Relaxed structures from a DFT study of the etch step (*O)3SiF + HF(g) → (*O)2SiF2 + *OH (HF breaking the Si-O back bond) on α-cristobalite SiO2(101) with 4.9 single silanols per nm²

They can include metastable forms and reference structures, such as a clean host or a free molecule. Learned potentials proposed many of the starting structures, and made any amorphous part.

A slab (F2H16O63Si32), relaxed in r2SCAN+rVV10 with the first 40 atoms held:
113
Lattice="12.8567 0 0 -2.0524 12.6918 0 0 0 22.5" pbc="T T F"
H 7.08 2.814 6
H 3.353 5.987 6
H -0.375 9.16 6
H 8.755 12.333 6
H 1.73 0.184 6.474
H 10.859 3.357 6.474
H 7.132 6.53 6.474
H 3.405 9.703 6.474
O 5.86 1.102 7.332
O 2.133 4.275 7.332
O 11.262 7.448 7.332
O 7.535 10.621 7.332
Si 6.589 2.542 7.355
Si 2.862 5.715 7.355
Si -0.866 8.888 7.355
Si 8.264 12.061 7.355
Si 2.254 0.295 7.843
O 9.267 0.518 7.774
Si 11.383 3.467 7.843
O 5.539 3.691 7.774
Si 7.656 6.64 7.843
O 1.812 6.864 7.774
Si 3.929 9.813 7.843
O 10.941 10.037 7.774
O 0 2.816 7.898
O 9.129 5.989 7.898
O 5.402 9.162 7.898
O 1.675 12.335 7.898
Si 5.232 0.017 8.345
O 2.383 1.84 8.29
Si 1.505 3.19 8.345
O 11.512 5.013 8.29
Si 10.634 6.363 8.345
O 7.785 8.186 8.29
Si 6.907 9.536 8.345
O 4.058 11.358 8.29
O 7.806 2.577 8.414
O 4.078 5.75 8.414
O 0.351 8.923 8.414
O 9.481 12.096 8.414
Si 9.109 1.722 8.845
Si 10.779 11.238 8.849
O 10.408 2.678 8.863
Si 5.376 4.89 8.853
O 6.678 5.847 8.864
Si 1.648 8.064 8.851
O 2.952 9.02 8.866
O -0.772 12.191 8.864
O 5.269 0.637 9.836
O 1.551 3.847 9.815
O 10.649 7.007 9.824
O 6.899 10.154 9.841
O 8.947 1.136 10.342
O 5.18 4.291 10.339
O 1.438 7.49 10.346
O 10.567 10.669 10.342
O 0.165 2.135 11.212
Si 4.626 0.385 11.289
Si 0.905 3.574 11.261
O 9.209 5.368 11.267
Si 10.01 6.774 11.286
O 5.502 8.5 11.341
Si 6.311 9.898 11.32
O 1.817 11.65 11.288
O 3.601 1.575 11.64
O -0.141 4.747 11.615
O 9.016 7.989 11.649
O 5.294 11.109 11.709
Si 9.49 1.388 11.847
Si 5.702 4.478 11.863
Si 1.954 7.641 11.871
Si -1.74 10.854 11.853
O 7.173 3.842 12.045
O 3.425 7.006 12.034
O -0.274 10.194 11.987
O 10.947 0.747 12.086
O 9.601 2.95 12.202
O 5.827 6.041 12.236
O -1.578 12.416 12.241
O 2.091 9.198 12.303
O 5.809 0.422 12.405
Si 12.498 1.101 12.35
O 2.076 3.604 12.377
Si 8.695 4.284 12.36
O 11.197 6.762 12.382
Si 4.955 7.387 12.395
O 7.495 9.948 12.409
Si 1.246 10.574 12.36
Si 5.126 12.34 12.722
O 8.435 0.628 12.818
Si 3.378 2.729 12.761
O 4.67 3.694 12.835
Si -0.364 5.877 12.76
O 0.925 6.855 12.837
Si 8.827 9.112 12.81
O 10.099 10.107 12.85
O -0.155 1.792 13.812
O 1.404 11.266 13.827
O 8.785 4.886 13.858
O 5.177 7.899 13.912
H 0.743 1.758 14.17
O 3.004 2.035 14.187
H 9.654 5.104 14.213
O -0.701 5.169 14.181
F 4.959 11.745 14.207
H -0.411 4.26 14.309
O 8.688 8.472 14.283
H 3.42 1.192 14.395
H 4.523 8.458 14.351
H 7.882 7.989 14.488
H 1.764 10.702 14.521
H 4.078 10.569 14.861
F 3.538 9.841 15.126

A slab (F2H16O63Si32), relaxed in r2SCAN+rVV10 with the first 40 atoms held:
113
Lattice="12.8567 0 0 -2.0524 12.6918 0 0 0 22.5" pbc="T T F"
H 7.08 2.814 6
H 3.353 5.987 6
H -0.375 9.16 6
H 8.755 12.333 6
H 1.73 0.184 6.474
H 10.859 3.357 6.474
H 7.132 6.53 6.474
H 3.405 9.703 6.474
O 5.86 1.102 7.332
O 2.133 4.275 7.332
O 11.262 7.448 7.332
O 7.535 10.621 7.332
Si 6.589 2.542 7.355
Si 2.862 5.715 7.355
Si -0.866 8.888 7.355
Si 8.264 12.061 7.355
Si 2.254 0.295 7.843
O 9.267 0.518 7.774
Si 11.383 3.467 7.843
O 5.539 3.691 7.774
Si 7.656 6.64 7.843
O 1.812 6.864 7.774
Si 3.929 9.813 7.843
O 10.941 10.037 7.774
O 0 2.816 7.898
O 9.129 5.989 7.898
O 5.402 9.162 7.898
O 1.675 12.335 7.898
Si 5.232 0.017 8.345
O 2.383 1.84 8.29
Si 1.505 3.19 8.345
O 11.512 5.013 8.29
Si 10.634 6.363 8.345
O 7.785 8.186 8.29
Si 6.907 9.536 8.345
O 4.058 11.358 8.29
O 7.806 2.577 8.414
O 4.078 5.75 8.414
O 0.351 8.923 8.414
O 9.481 12.096 8.414
Si 9.109 1.721 8.849
Si 5.378 4.893 8.848
O 10.408 2.678 8.863
O 6.68 5.848 8.865
Si 1.648 8.064 8.853
O 2.952 9.019 8.864
Si 10.778 11.237 8.852
O -0.774 12.191 8.864
O 5.237 0.64 9.836
O 1.538 3.84 9.819
O 10.672 7.019 9.816
O 6.907 10.172 9.83
O 8.938 1.15 10.35
O 5.202 4.3 10.345
O 1.449 7.476 10.343
O 10.561 10.662 10.344
O 9.223 5.358 11.218
Si 4.603 0.405 11.3
O 0.159 2.144 11.257
Si 0.901 3.581 11.272
Si 10.012 6.772 11.26
O 5.49 8.538 11.31
Si 6.285 9.947 11.3
O 1.774 11.681 11.318
O 3.598 1.623 11.649
O -0.141 4.762 11.623
O 8.995 7.972 11.606
O 5.287 11.166 11.665
Si 9.463 1.381 11.866
Si 5.726 4.534 11.855
Si 1.957 7.663 11.871
Si 11.09 10.839 11.865
O -0.3 10.194 12.017
O 10.926 0.75 12.095
O 7.191 3.912 12.116
O 3.427 7.03 12.064
O 9.593 2.949 12.224
O 5.824 6.094 12.223
O 2.089 9.225 12.254
O -1.618 12.4 12.258
O 5.793 0.449 12.397
Si 12.476 1.094 12.376
O 2.087 3.637 12.374
Si 8.738 4.309 12.357
O 11.177 6.773 12.381
Si 4.95 7.448 12.388
O 7.473 9.971 12.392
Si 1.222 10.582 12.381
O 8.406 0.638 12.835
Si 3.386 2.771 12.773
Si -0.369 5.903 12.754
O 0.915 6.882 12.833
Si 8.775 9.089 12.763
O 10.06 10.069 12.844
Si 5.09 12.34 12.756
O 4.722 3.715 12.851
O -0.175 1.761 13.846
O 8.944 4.986 13.823
O 5.051 8.029 13.892
O 1.31 11.185 13.882
O 3.063 2.16 14.236
H 5.723 2.889 14.177
H 9.837 4.933 14.189
O -0.739 5.206 14.178
H 5.923 8.234 14.248
O 8.428 8.373 14.178
F 4.89 11.69 14.178
H 0.685 1.625 14.262
H 8.77 7.488 14.336
H -0.307 4.375 14.398
H 2.078 10.971 14.416
H 3.809 1.834 14.753
F 5.858 2.267 14.865

A slab (F2H16O63Si32), relaxed in r2SCAN+rVV10 with the first 40 atoms held:
113
Lattice="12.8567 0 0 -2.0524 12.6918 0 0 0 22.5" pbc="T T F"
H 7.08 2.814 6
H 3.353 5.987 6
H -0.375 9.16 6
H 8.755 12.333 6
H 1.73 0.184 6.474
H 10.859 3.357 6.474
H 7.132 6.53 6.474
H 3.405 9.703 6.474
O 5.86 1.102 7.332
O 2.133 4.275 7.332
O 11.262 7.448 7.332
O 7.535 10.621 7.332
Si 6.589 2.542 7.355
Si 2.862 5.715 7.355
Si -0.866 8.888 7.355
Si 8.264 12.061 7.355
Si 2.254 0.294 7.843
O 9.266 0.518 7.774
Si 11.383 3.467 7.843
O 5.539 3.691 7.774
Si 7.656 6.64 7.843
O 1.812 6.864 7.774
Si 3.929 9.813 7.843
O 10.942 10.037 7.774
O 0 2.816 7.898
O 9.129 5.989 7.898
O 5.402 9.162 7.898
O 1.675 12.335 7.898
Si 5.232 0.017 8.345
O 2.383 1.84 8.29
Si 1.505 3.19 8.345
O 11.512 5.013 8.29
Si 10.634 6.363 8.345
O 7.785 8.186 8.29
Si 6.907 9.536 8.345
O 4.058 11.358 8.29
O 7.806 2.577 8.414
O 4.078 5.75 8.414
O 0.351 8.923 8.414
O 9.48 12.096 8.414
Si 10.777 11.238 8.849
Si 9.107 1.719 8.851
O 10.407 2.677 8.862
Si 5.378 4.891 8.856
O 6.68 5.845 8.862
Si 1.649 8.066 8.853
O 2.954 9.019 8.866
O -0.772 12.189 8.866
O 5.255 0.634 9.839
O 1.531 3.838 9.82
O 10.663 7.017 9.818
O 6.905 10.169 9.828
O 10.558 10.664 10.341
O 8.937 1.145 10.351
O 5.196 4.309 10.355
O 1.44 7.51 10.356
O 0.086 2.163 11.231
O 9.129 5.423 11.221
O 5.635 8.327 11.248
Si 4.591 0.43 11.286
Si 0.856 3.587 11.257
Si 9.976 6.803 11.256
Si 6.24 9.836 11.259
O 1.825 11.671 11.355
O 3.485 1.584 11.547
O 5.038 10.895 11.53
O -0.171 4.786 11.586
O 8.996 8.035 11.587
Si 9.441 1.431 11.86
Si 5.676 4.442 11.898
Si 1.939 7.672 11.887
Si 11.059 10.87 11.865
O -0.326 10.221 12.041
O 9.616 3.013 12.14
O 7.165 3.846 12.106
O 3.417 7.058 12.059
O 10.879 0.766 12.151
H 4.394 10.589 12.178
O -1.647 12.433 12.239
Si 8.693 4.325 12.334
O 2.042 9.229 12.332
O 5.707 0.605 12.437
Si 12.436 1.122 12.374
O 2.019 3.615 12.385
O 5.757 5.976 12.374
O 11.139 6.774 12.385
Si 4.966 7.379 12.387
O 7.406 9.988 12.374
Si 1.199 10.606 12.398
Si 3.307 2.696 12.718
Si -0.401 5.903 12.737
Si 8.729 9.138 12.746
O 4.636 3.607 12.813
O 0.887 6.881 12.832
O 10.01 10.127 12.846
O 8.364 0.781 12.867
Si 6.917 0.519 13.474
O -0.173 1.797 13.836
O 8.901 4.967 13.815
O 5.047 8.114 13.828
O 1.355 11.318 13.858
O 2.919 1.978 14.129
H 0.741 1.762 14.155
H 9.803 4.927 14.162
O -0.757 5.182 14.153
H 5.921 8.303 14.189
O 8.39 8.407 14.158
F 4.832 11.809 14.194
H -0.365 4.321 14.329
H 8.729 7.519 14.304
H 3.395 1.18 14.381
F 6.633 1.581 14.601
H 1.326 10.759 14.637
